Relaxed structures from a DFT study of an N vacancy near the interface of SiO2 on the polar faces of GaN

They can include metastable forms and reference structures, such as a clean host or a free molecule. Learned potentials proposed many of the starting structures, and made any amorphous part.

A periodic cell (Ga79H6N74O73Si33, charge +2, net moment 1 μB), relaxed in r2SCAN:
265
Lattice="11.4786 0 0 -0.4415 11.4701 0 0.483 -0.349 25.1699" pbc="T T T"
N 2.27 8.835 0.445
N 8.435 7.193 0.488
N 4.557 11.099 0.598
N 9.35 4.177 0.703
N 3.189 5.724 0.718
N 0.09 6.473 0.718
N 5.38 7.997 0.683
N 1.855 0.455 0.84
N 6.22 4.875 0.755
N 10.676 9.552 0.821
N 7.689 10.333 0.828
N 10.278 1.18 0.907
N 7.162 1.914 0.897
N 0.973 3.461 0.851
N 4.069 2.716 0.972
Ga 10.221 7.725 1.245
Ga 4.039 9.333 1.215
Ga 3.682 0.873 1.342
Ga 7.984 5.429 1.263
Ga 1.849 7.05 1.27
Ga 7.167 8.53 1.311
Ga 0.993 10.084 1.312
Ga 6.725 0.098 1.368
Ga 8.939 2.423 1.431
Ga 2.724 3.989 1.442
Ga 11.089 4.732 1.362
Ga 4.961 6.191 1.371
Ga 0.531 1.695 1.495
Ga 5.842 3.173 1.519
Ga 9.419 10.876 1.482
N 10.207 7.757 3.246
N 4.04 9.297 3.217
N 6.703 0.102 3.332
N 3.633 0.874 3.325
N 11.101 4.709 3.327
N 8.014 5.482 3.265
N 4.933 6.237 3.316
N 1.849 7.027 3.257
N 7.144 8.515 3.272
N 0.976 10.052 3.28
N 0.54 1.663 3.42
N 8.904 2.423 3.389
N 5.819 3.175 3.437
N 2.718 3.965 3.381
N 9.373 10.826 3.41
Ga 0.075 6.505 3.903
Ga 8.463 7.247 3.928
Ga 5.361 8.031 3.907
Ga 2.298 8.793 3.929
Ga 10.698 9.522 3.936
Ga 7.586 10.3 3.945
Ga 4.494 11.059 3.945
Ga 1.868 0.358 3.953
Ga 10.242 1.152 4.003
Ga 7.138 1.88 3.991
Ga 4.035 2.66 3.992
Ga 0.952 3.458 3.997
Ga 9.331 4.223 3.955
Ga 6.262 4.98 3.968
Ga 3.164 5.757 3.956
N 1.844 0.351 5.912
N 7.11 1.889 5.935
N 0.939 3.439 5.943
N 9.321 4.218 5.925
N 6.238 4.979 5.928
N 3.162 5.746 5.916
N 0.07 6.494 5.898
N 8.454 7.258 5.916
N 5.358 8.021 5.886
N 2.286 8.786 5.901
N 10.694 9.528 5.907
N 7.574 10.305 5.907
N 4.482 11.057 5.913
N 10.231 1.135 5.957
N 4.021 2.666 5.951
Ga 6.684 0.101 6.547
Ga 3.599 0.862 6.548
Ga 0.54 1.635 6.538
Ga 8.876 2.413 6.503
Ga 5.798 3.188 6.54
Ga 2.702 3.968 6.547
Ga 11.097 4.71 6.535
Ga 7.988 5.477 6.547
Ga 1.838 7.01 6.542
Ga 10.228 7.765 6.526
Ga 7.109 8.536 6.524
Ga 9.351 10.794 6.51
Ga 4.918 6.25 6.572
Ga 4.044 9.282 6.566
Ga 0.971 10.052 6.563
N 8.846 2.405 8.441
N 6.684 0.1 8.51
N 3.588 0.865 8.506
N 0.542 1.616 8.505
N 5.786 3.2 8.504
N 2.669 3.975 8.498
N 11.081 4.683 8.523
N 7.964 5.476 8.549
N 1.824 7 8.504
N 10.209 7.768 8.544
N 7.104 8.544 8.502
N 4.041 9.269 8.532
N 0.969 10.052 8.55
N 9.359 10.783 8.472
N 4.911 6.242 8.555
Ga 10.203 1.14 8.981
Ga 8.409 7.274 9.014
Ga 7.088 1.898 9.108
Ga 3.995 2.684 9.057
Ga 0.945 3.389 9.132
Ga 9.287 4.16 9.057
Ga 0.078 6.476 9.082
Ga 10.695 9.562 9.149
Ga 7.594 10.32 9.126
Ga 4.468 11.062 9.147
Ga 1.858 0.354 9.21
Ga 6.191 4.953 9.212
Ga 3.139 5.734 9.197
Ga 5.363 8.019 9.217
Ga 2.283 8.761 9.204
N 10.162 1.158 10.866
N 3.931 2.734 10.951
N 9.253 4.133 11.023
O 8.402 7.295 11.048
N 7.057 1.911 11.072
N 3.125 5.729 11.139
N -0.001 6.436 11.077
N 2.272 8.721 11.135
N 7.663 10.337 11.082
N 4.461 11.092 11.096
N 0.862 3.345 11.175
N 5.434 8.004 11.191
N 10.713 9.518 11.233
N 1.87 0.357 11.268
N 6.199 4.929 11.291
Ga 11.014 4.644 11.429
Ga 10.207 7.729 11.502
Ga 8.838 2.333 11.643
Ga 6.68 0.116 11.676
Ga 3.693 0.987 11.712
Ga 0.379 1.5 11.689
Ga 5.658 3.061 11.717
Ga 7.994 5.4 11.696
Ga 9.44 10.905 11.653
Ga 2.663 3.947 11.81
Ga 4.854 6.262 11.904
Ga 1.814 6.97 11.878
Ga 7.073 8.692 11.897
Ga 4.035 9.302 11.879
Ga 1.079 10.006 11.955
O 9.03 5.878 13.136
O 10.938 0.349 13.15
O 4.801 1.917 13.186
H 2.617 3.843 13.334
O 6.755 -0.111 13.446
O 8.98 2.094 13.445
H 1.489 6.81 13.371
O 4.867 6.338 13.726
O 7.524 8.975 13.65
O 1.447 9.834 13.733
Si 9.853 0.99 14.238
Si 7.157 10.394 14.401
Si 9.232 5.512 14.673
Si 4.957 2.288 14.775
O 6.156 3.415 14.751
O 3.131 8.026 14.82
O 8.562 11.182 14.782
O 10.252 4.314 14.917
Si 2.454 9.491 14.937
Si 3.992 6.68 15.033
O 3.661 10.575 15.02
O 2.93 5.47 15.314
O 9.878 6.924 15.276
O 10.651 1.732 15.434
O 3.578 2.888 15.36
O 7.843 5.313 15.486
O 1.052 3.542 15.708
O 6.227 10.215 15.729
O 5.474 1.138 15.764
Si 10.972 3.237 15.927
Si 2.583 4.024 15.942
Si 6.929 4.047 16.018
Si 4.841 11.02 16.038
O 4.954 6.89 16.358
O 1.704 9.563 16.365
Si 9.287 7.535 16.587
O 8.672 8.967 16.6
O 7.916 3.012 16.764
O 10.808 10.331 16.988
O 5.853 4.573 17.088
O 10.377 3.409 17.441
O 2.715 4.149 17.524
Si 0.742 9.75 17.611
Si 9.322 10.146 17.577
O 4.414 10.794 17.575
Si 5.44 6.043 17.653
O 8.741 -0.119 17.777
O 9.354 6.663 17.865
Si 8.873 3.233 18.073
O 0.529 8.269 18.294
O 6.787 6.638 18.384
O 4.273 5.892 18.747
O 1.256 10.842 18.686
O 8.406 4.552 18.894
Si 2.932 4.972 18.883
Si 8.221 6.142 18.965
O 9.538 9.453 19.016
Si 5.008 -0.127 19.098
O 8.663 2.034 19.119
Si 8.133 0.507 19.187
O 1.677 5.961 19.176
O 6.554 0.337 19.26
O 4.133 1.23 19.299
Si 1.061 7.401 19.596
O 3.154 3.799 19.952
O 4.144 10.098 20.071
Si 1.403 0.018 20.161
O 1.776 1.587 20.251
Si 3.286 2.224 20.287
O 2.226 8.278 20.267
O 8.625 6.787 20.365
O 8.763 -0.263 20.468
O 11.335 -0.254 20.529
Si 9.614 10.241 20.451
O 11.268 7.107 20.583
Si 2.962 9.512 21.03
O 1.901 10.725 21.221
Si 9.835 7.408 21.281
O 9.656 9.008 21.471
O 4.059 2.265 21.691
O 5.351 0.04 22.342
O 3.277 8.95 22.523
Si 4.848 1.476 22.839
O 9.641 6.74 22.757
O 5.746 8.938 23.399
O 4.912 4.453 23.511
O 11.038 4.593 23.54
O 1.131 7.618 23.478
O 6.056 2.217 23.633
O 9.753 2.227 23.611
O 8.351 4.429 23.633
O 2.314 5.007 23.554
O 6.958 6.551 23.636
O 1.092 1.172 23.716
O 7.766 -0.266 23.798
O 4.255 6.891 23.795
O 8.344 8.619 23.781
Si 2.277 8.684 23.799
Ga 5.58 10.672 23.785
O 9.888 10.652 23.806
O 3.67 1.021 23.931
Ga 0.761 5.876 23.93
Si 8.518 7.028 23.906
O 1.599 10.17 23.89
Si 9.773 3.764 24.046
Ga 6.595 3.999 23.981
Ga 10.827 0.891 24.104
Si 3.76 5.359 24.089
Si 5.716 7.537 24.08
Si 2.283 0.26 24.243
Si 8.427 10.15 24.226
H 7.608 1.541 25.04
H 1.471 3.062 24.997
H 11.105 9.325 24.974
H 4.629 2.401 25.127

A periodic cell (Ga79H6N74O73Si33, charge +2, net moment 1 μB), relaxed in r2SCAN:
265
Lattice="11.4786 0 0 -0.4415 11.4701 0 0.483 -0.349 25.1699" pbc="T T T"
N 2.299 8.837 0.444
N 8.46 7.197 0.488
N 4.589 11.104 0.6
N 9.378 4.179 0.696
N 3.22 5.725 0.717
N 0.119 6.475 0.716
N 5.408 8.003 0.688
N 1.888 0.457 0.837
N 1.005 3.462 0.843
N 6.248 4.878 0.751
N 10.707 9.559 0.818
N 7.721 10.339 0.83
N 10.308 1.18 0.902
N 7.193 1.917 0.895
N 4.105 2.716 0.966
Ga 10.251 7.731 1.241
Ga 4.069 9.34 1.218
Ga 3.715 0.876 1.343
Ga 8.014 5.431 1.26
Ga 1.879 7.053 1.267
Ga 7.198 8.536 1.317
Ga 1.024 10.087 1.313
Ga 6.757 0.103 1.372
Ga 8.972 2.426 1.427
Ga 2.757 3.989 1.433
Ga 11.118 4.733 1.356
Ga 4.992 6.195 1.372
Ga 0.56 1.696 1.489
Ga 5.876 3.178 1.519
Ga 9.45 10.88 1.487
N 1.889 7.039 3.249
N 10.242 7.768 3.236
N 4.08 9.308 3.223
N 6.743 0.11 3.337
N 3.671 0.881 3.326
N 11.137 4.716 3.315
N 8.052 5.494 3.257
N 4.974 6.249 3.317
N 7.184 8.525 3.278
N 1.011 10.06 3.281
N 0.574 1.669 3.413
N 8.943 2.43 3.384
N 5.86 3.184 3.437
N 2.757 3.972 3.369
N 9.41 10.834 3.415
Ga 1.903 0.368 3.949
Ga 9.366 4.233 3.949
Ga 3.201 5.766 3.943
Ga 0.109 6.517 3.889
Ga 8.505 7.256 3.934
Ga 5.404 8.042 3.911
Ga 2.336 8.804 3.928
Ga 10.732 9.526 3.942
Ga 4.535 11.07 3.947
Ga 10.278 1.16 4.008
Ga 7.181 1.889 3.993
Ga 4.074 2.671 3.986
Ga 0.988 3.466 3.982
Ga 6.306 4.991 3.967
Ga 7.627 10.307 3.958
N 1.884 0.368 5.909
N 7.161 1.901 5.937
N 4.066 2.68 5.944
N 0.984 3.452 5.92
N 9.358 4.235 5.909
N 6.29 4.995 5.928
N 3.206 5.76 5.901
N 0.114 6.511 5.865
N 8.507 7.272 5.918
N 5.413 8.04 5.899
N 2.332 8.807 5.904
N 10.732 9.533 5.911
N 7.622 10.314 5.923
N 4.532 11.075 5.923
N 10.271 1.148 5.963
Ga 3.639 0.881 6.536
Ga 0.581 1.659 6.534
Ga 8.926 2.44 6.511
Ga 5.846 3.201 6.528
Ga 2.739 3.982 6.526
Ga 11.14 4.732 6.51
Ga 4.963 6.263 6.55
Ga 1.869 7.019 6.518
Ga 7.176 8.541 6.546
Ga 9.402 10.803 6.531
Ga 6.74 0.117 6.552
Ga 8.043 5.499 6.564
Ga 10.285 7.762 6.559
Ga 4.093 9.299 6.556
Ga 1.001 10.072 6.555
N 11.129 4.698 8.449
N 6.744 0.126 8.526
N 3.63 0.889 8.5
N 0.59 1.647 8.498
N 8.899 2.442 8.452
N 5.833 3.212 8.489
N 2.711 3.996 8.477
N 4.962 6.261 8.538
N 1.876 7.022 8.468
N 7.182 8.55 8.536
N 0.998 10.084 8.543
N 9.418 10.792 8.495
N 8.021 5.505 8.561
N 10.29 7.752 8.551
N 4.102 9.299 8.557
Ga 10.253 1.163 8.978
Ga 4.037 2.715 9.033
Ga 7.15 1.935 9.11
Ga 0.966 3.437 9.124
Ga 9.373 4.204 9.075
Ga 3.185 5.752 9.141
Ga 8.516 7.29 9.111
Ga 2.301 8.789 9.103
Ga 7.656 10.339 9.149
Ga 4.526 11.119 9.114
Ga 1.89 0.388 9.197
Ga 6.245 4.969 9.182
Ga 0.139 6.447 9.233
Ga 5.441 8.018 9.176
Ga 10.736 9.526 9.203
N 10.205 1.226 10.863
N 3.974 2.767 10.927
N 9.382 4.266 11.044
N 7.117 1.962 11.084
N 0.883 3.456 11.139
N 3.132 5.776 11.117
O 8.419 7.302 11.103
N 2.285 8.769 11.11
N 7.717 10.368 11.114
N 4.5 11.123 11.113
N 6.196 4.96 11.224
N 5.451 8.042 11.219
N 10.787 9.557 11.22
N 1.909 0.432 11.265
Ga 11.16 4.965 11.419
Ga 1.674 6.964 11.488
Ga 4.067 9.314 11.461
Ga 8.923 2.449 11.643
Ga 8.002 5.445 11.636
Ga 9.517 10.959 11.633
Ga 6.762 0.162 11.704
Ga 3.716 1.044 11.724
Ga 0.414 1.614 11.667
Ga 5.695 3.108 11.674
Ga 2.676 3.967 11.771
Ga 4.87 6.262 11.894
Ga 7.181 8.672 11.895
Ga 1.068 10.096 11.922
Ga 10.2 7.991 12.312
N 0.114 6.523 12.595
O 10.986 0.407 13.15
O 4.759 1.92 13.185
H 2.676 3.88 13.295
O 8.474 5.716 13.332
O 8.947 2.063 13.426
O 6.679 -0.133 13.463
H 0.247 6.408 13.604
O 4.837 6.256 13.714
O 7.384 8.935 13.692
O 1.458 9.829 13.684
Si 9.844 0.979 14.213
Si 7.122 10.386 14.402
O 2.997 7.898 14.611
O 8.564 11.136 14.695
Si 4.834 2.263 14.785
Si 8.97 5.408 14.775
O 6.024 3.389 14.865
Si 2.425 9.4 14.888
O 10.069 4.264 14.952
Si 3.903 6.593 14.977
O 3.718 10.372 14.967
O 2.801 5.416 15.229
O 3.42 2.834 15.33
O 9.681 6.841 15.282
O 10.564 1.699 15.47
O 0.905 3.564 15.733
O 5.293 1.08 15.759
O 7.716 5.241 15.791
O 6.249 10.262 15.775
Si 2.456 3.994 15.923
Si 10.829 3.217 15.954
Si 4.8 10.956 16.032
Si 6.759 3.965 16.18
O 4.803 6.825 16.343
O 1.701 9.459 16.326
Si 9.141 7.498 16.593
O 8.624 8.969 16.597
O 7.719 2.892 16.905
O 10.811 10.26 16.948
O 5.655 4.508 17.211
O 10.227 3.38 17.465
O 2.648 4.171 17.49
Si 0.737 9.676 17.581
Si 9.329 10.124 17.566
O 4.34 10.709 17.555
Si 5.305 6.027 17.679
O 8.801 -0.099 17.785
O 9.246 6.673 17.901
Si 8.746 3.195 18.143
O 0.523 8.205 18.274
O 6.672 6.622 18.382
O 1.248 10.777 18.648
O 4.138 5.939 18.779
O 8.286 4.54 18.929
Si 2.852 4.939 18.883
Si 8.109 6.133 18.983
O 9.538 9.423 19.002
Si 4.987 -0.209 19.075
O 6.546 0.219 19.195
Si 8.118 0.462 19.192
O 8.591 2.009 19.213
O 1.569 5.874 19.209
O 4.143 1.166 19.285
Si 1.006 7.343 19.597
O 3.139 3.734 19.898
Si 1.395 -0.041 20.127
O 4.121 10.025 20.055
O 1.784 1.523 20.222
Si 3.291 2.167 20.261
O 2.19 8.197 20.269
O 8.529 6.781 20.381
Si 9.6 10.209 20.438
O 11.321 -0.283 20.494
O 8.297 11.156 20.471
O 11.194 7.079 20.558
Si 2.937 9.439 21.012
O 1.873 10.651 21.189
Si 9.773 7.385 21.27
O 9.626 8.987 21.465
O 4.069 2.241 21.662
O 5.371 0.032 22.331
O 3.282 8.908 22.504
O 9.622 6.722 22.75
Si 4.868 1.471 22.82
O 5.754 8.941 23.402
O 4.931 4.449 23.506
O 11.056 4.601 23.531
O 1.137 7.624 23.489
O 6.077 2.217 23.607
O 9.786 2.226 23.604
O 8.37 4.418 23.629
O 2.337 5.012 23.553
O 6.97 6.549 23.645
O 1.12 1.166 23.711
O 7.791 -0.264 23.798
O 4.276 6.89 23.801
O 8.354 8.62 23.787
Si 2.299 8.677 23.799
O 9.913 10.649 23.798
Ga 5.605 10.678 23.782
O 3.697 1.029 23.922
Ga 0.782 5.877 23.931
Si 8.527 7.029 23.915
O 1.645 10.173 23.881
Si 9.796 3.763 24.04
Ga 6.614 3.995 23.976
Ga 10.855 0.887 24.099
Si 3.784 5.359 24.089
Si 5.734 7.542 24.086
Si 2.315 0.262 24.241
Si 8.452 10.152 24.227
H 7.64 1.541 25.038
H 1.503 3.062 24.989
H 11.137 9.335 24.971
H 4.667 2.396 25.121

A periodic cell (Ga79H6N74O73Si33, charge -1), relaxed in r2SCAN:
265
Lattice="11.4786 0 0 -0.4415 11.4701 0 0.483 -0.349 25.1699" pbc="T T T"
N 2.271 8.879 0.446
N 8.434 7.232 0.503
N 4.564 11.138 0.609
N 9.348 4.212 0.705
N 3.19 5.762 0.725
N 0.087 6.51 0.72
N 5.382 8.034 0.696
N 6.217 4.909 0.753
N 10.68 9.592 0.831
N 7.692 10.374 0.833
N 1.854 0.488 0.855
N 10.281 1.217 0.912
N 7.163 1.952 0.901
N 0.977 3.499 0.856
N 4.074 2.753 0.974
Ga 4.042 9.373 1.233
Ga 7.983 5.465 1.277
Ga 1.847 7.09 1.281
Ga 10.222 7.764 1.265
Ga 7.171 8.571 1.333
Ga 0.996 10.118 1.338
Ga 6.73 0.137 1.391
Ga 3.686 0.911 1.36
Ga 8.942 2.46 1.447
Ga 11.089 4.769 1.374
Ga 4.963 6.227 1.389
Ga 0.531 1.734 1.512
Ga 5.845 3.213 1.536
Ga 2.727 4.027 1.456
Ga 9.421 10.915 1.501
N 10.211 7.803 3.248
N 4.05 9.344 3.227
N 6.713 0.148 3.345
N 3.641 0.92 3.336
N 11.107 4.754 3.325
N 8.019 5.526 3.264
N 4.942 6.282 3.325
N 1.857 7.073 3.256
N 7.151 8.562 3.282
N 0.983 10.097 3.293
N 0.545 1.71 3.426
N 8.912 2.468 3.393
N 5.828 3.219 3.445
N 2.725 4.009 3.384
N 9.379 10.873 3.419
Ga 0.078 6.552 3.926
Ga 5.373 8.076 3.936
Ga 1.873 0.409 3.979
Ga 10.25 1.2 4.035
Ga 7.151 1.928 4.021
Ga 4.042 2.709 4.02
Ga 0.956 3.507 4.02
Ga 9.338 4.27 3.979
Ga 6.275 5.026 3.996
Ga 3.17 5.802 3.978
Ga 8.47 7.29 3.955
Ga 2.308 8.837 3.952
Ga 10.701 9.565 3.965
Ga 7.595 10.343 3.979
Ga 4.504 11.107 3.972
N 1.853 0.414 5.922
N 0.947 3.497 5.944
N 9.333 4.274 5.922
N 6.256 5.029 5.938
N 3.172 5.795 5.922
N 0.078 6.55 5.887
N 8.464 7.304 5.914
N 5.378 8.074 5.902
N 2.305 8.84 5.906
N 10.703 9.578 5.91
N 7.588 10.35 5.925
N 4.5 11.113 5.93
N 10.245 1.193 5.97
N 7.129 1.941 5.95
N 4.03 2.723 5.964
Ga 6.71 0.154 6.583
Ga 3.608 0.92 6.574
Ga 0.551 1.706 6.588
Ga 8.898 2.481 6.551
Ga 5.813 3.241 6.574
Ga 2.698 4.021 6.588
Ga 11.106 4.773 6.578
Ga 8.011 5.529 6.603
Ga 4.932 6.297 6.595
Ga 1.837 7.059 6.566
Ga 10.235 7.811 6.579
Ga 7.139 8.575 6.575
Ga 4.062 9.334 6.59
Ga 0.978 10.109 6.581
Ga 9.37 10.848 6.553
N 6.717 0.162 8.535
N 3.604 0.928 8.518
N 0.561 1.703 8.534
N 8.875 2.482 8.467
N 5.799 3.249 8.515
N 2.663 4.034 8.52
N 11.095 4.761 8.508
N 1.83 7.059 8.495
N 10.213 7.82 8.529
N 7.138 8.586 8.534
N 0.99 10.123 8.529
N 9.381 10.844 8.483
N 7.987 5.525 8.557
N 4.929 6.293 8.555
N 4.074 9.334 8.557
Ga 10.222 1.202 9.025
Ga 7.128 1.972 9.149
Ga 3.999 2.756 9.084
Ga 4.499 11.15 9.146
Ga 1.86 0.423 9.238
Ga 9.345 4.243 9.163
Ga 6.219 5.006 9.249
Ga 3.142 5.797 9.213
Ga 0.063 6.541 9.206
Ga 8.456 7.306 9.154
Ga 5.404 8.05 9.224
Ga 2.273 8.814 9.165
Ga 10.717 9.586 9.217
Ga 7.634 10.365 9.171
Ga 0.908 3.503 9.251
N 10.18 1.241 10.896
N 3.949 2.793 10.965
N 7.089 1.969 11.096
N 9.308 4.234 11.067
N 3.156 5.791 11.132
N 0.075 6.549 11.072
O 8.213 7.241 11.054
N 2.311 8.809 11.107
N 10.804 9.65 11.138
N 7.706 10.37 11.12
N 4.499 11.164 11.129
N 0.839 3.466 11.235
N 5.412 8.073 11.239
N 1.913 0.457 11.28
N 6.168 4.97 11.259
Ga 4.052 9.358 11.506
Ga 9.525 10.948 11.64
Ga 6.766 0.175 11.717
Ga 3.713 1.076 11.744
Ga 0.399 1.615 11.703
Ga 8.889 2.455 11.691
Ga 5.68 3.135 11.729
Ga 2.643 4.016 11.811
Ga 7.974 5.43 11.753
Ga 1.791 7.011 11.837
Ga 11.026 4.885 11.944
Ga 4.856 6.275 11.948
Ga 7.183 8.65 11.892
Ga 1.054 10.096 11.897
Ga 10.393 7.87 12.265
O 10.985 0.342 13.157
O 4.876 2.037 13.206
H 2.7 3.944 13.336
O 8.938 1.962 13.448
H 1.678 6.933 13.366
O 6.653 -0.126 13.468
O 8.357 5.407 13.497
O 1.537 9.821 13.635
O 7.272 8.911 13.685
O 4.836 6.281 13.778
Si 9.882 5.386 14.068
Si 9.848 0.894 14.239
Si 7.068 10.354 14.4
O 8.532 11.06 14.7
Si 5.005 2.431 14.798
O 6.167 3.591 14.81
O 3.287 8.102 14.814
Si 2.454 9.492 14.899
O 10.045 4.083 15.035
O 3.584 10.667 14.961
Si 3.987 6.667 15.091
O 9.94 6.61 15.198
O 3.574 2.971 15.319
O 2.826 5.531 15.356
O 10.642 1.575 15.478
O 1.004 3.49 15.658
O 6.137 10.264 15.742
O 5.444 1.218 15.767
Si 10.929 3.109 15.942
Si 2.512 4.04 15.908
O 7.551 5.759 15.962
Si 4.764 11.095 15.989
Si 6.904 4.261 16.099
Si 8.782 6.799 16.305
O 1.63 9.46 16.28
O 4.876 6.791 16.485
O 8.429 8.392 16.508
O 7.949 3.186 16.7
O 10.62 9.873 16.865
O 5.718 4.433 17.204
Si 9.128 9.549 17.417
O 10.423 3.229 17.499
O 2.646 4.085 17.499
Si 0.609 9.559 17.496
O 4.233 10.794 17.49
O 8.175 10.85 17.627
Si 5.379 5.916 17.777
O 9.272 6.365 17.798
Si 8.877 3.11 18.032
O 0.603 8.16 18.34
O 1.075 10.773 18.488
O 6.721 6.397 18.603
O 8.624 1.719 18.801
O 4.17 5.787 18.846
Si 8.073 0.209 18.931
Si 2.841 4.853 18.884
Si 4.925 -0.216 19.021
Si 8.249 5.914 18.976
O 9.426 9.078 18.951
O 6.484 0.179 19.101
O 8.421 4.296 19.054
O 1.566 5.795 19.205
O 4.083 1.142 19.313
Si 1.067 7.273 19.619
O 3.003 3.649 19.932
Si 1.267 -0.156 20.002
O 4.073 10.022 20.021
O 1.691 1.394 20.222
Si 3.175 2.089 20.274
O 2.326 8.028 20.296
Si 9.503 10.018 20.279
O 8.208 10.974 20.281
O 10.755 11.04 20.349
O 8.693 6.565 20.386
O 11.308 7.062 20.669
Si 2.91 9.379 20.967
O 1.723 10.475 21.049
Si 9.826 7.308 21.27
O 9.572 8.903 21.431
O 3.938 2.19 21.691
O 5.336 0.041 22.342
O 3.254 8.967 22.51
Si 4.817 1.476 22.821
O 9.646 6.734 22.805
O 5.74 8.969 23.416
O 4.895 4.476 23.518
O 11.044 4.602 23.55
O 1.111 7.663 23.506
O 6.029 2.244 23.587
O 9.759 2.246 23.618
O 8.338 4.42 23.632
O 2.307 5.06 23.563
O 1.102 1.214 23.734
O 6.964 6.583 23.656
O 7.77 -0.232 23.797
O 4.266 6.92 23.803
Si 2.267 8.726 23.796
O 8.342 8.656 23.792
Ga 5.584 10.707 23.793
O 9.898 10.678 23.817
Ga 0.742 5.916 23.934
Si 8.523 7.07 23.925
O 1.602 10.218 23.875
O 3.682 1.032 23.963
Ga 6.581 4.014 23.979
Ga 10.837 0.916 24.113
Si 9.768 3.784 24.053
Si 3.755 5.397 24.1
Si 5.722 7.57 24.097
Si 8.432 10.186 24.231
Si 2.284 0.294 24.266
H 7.616 1.573 25.045
H 1.472 3.098 25.002
H 11.112 9.364 24.984
H 4.632 2.433 25.129
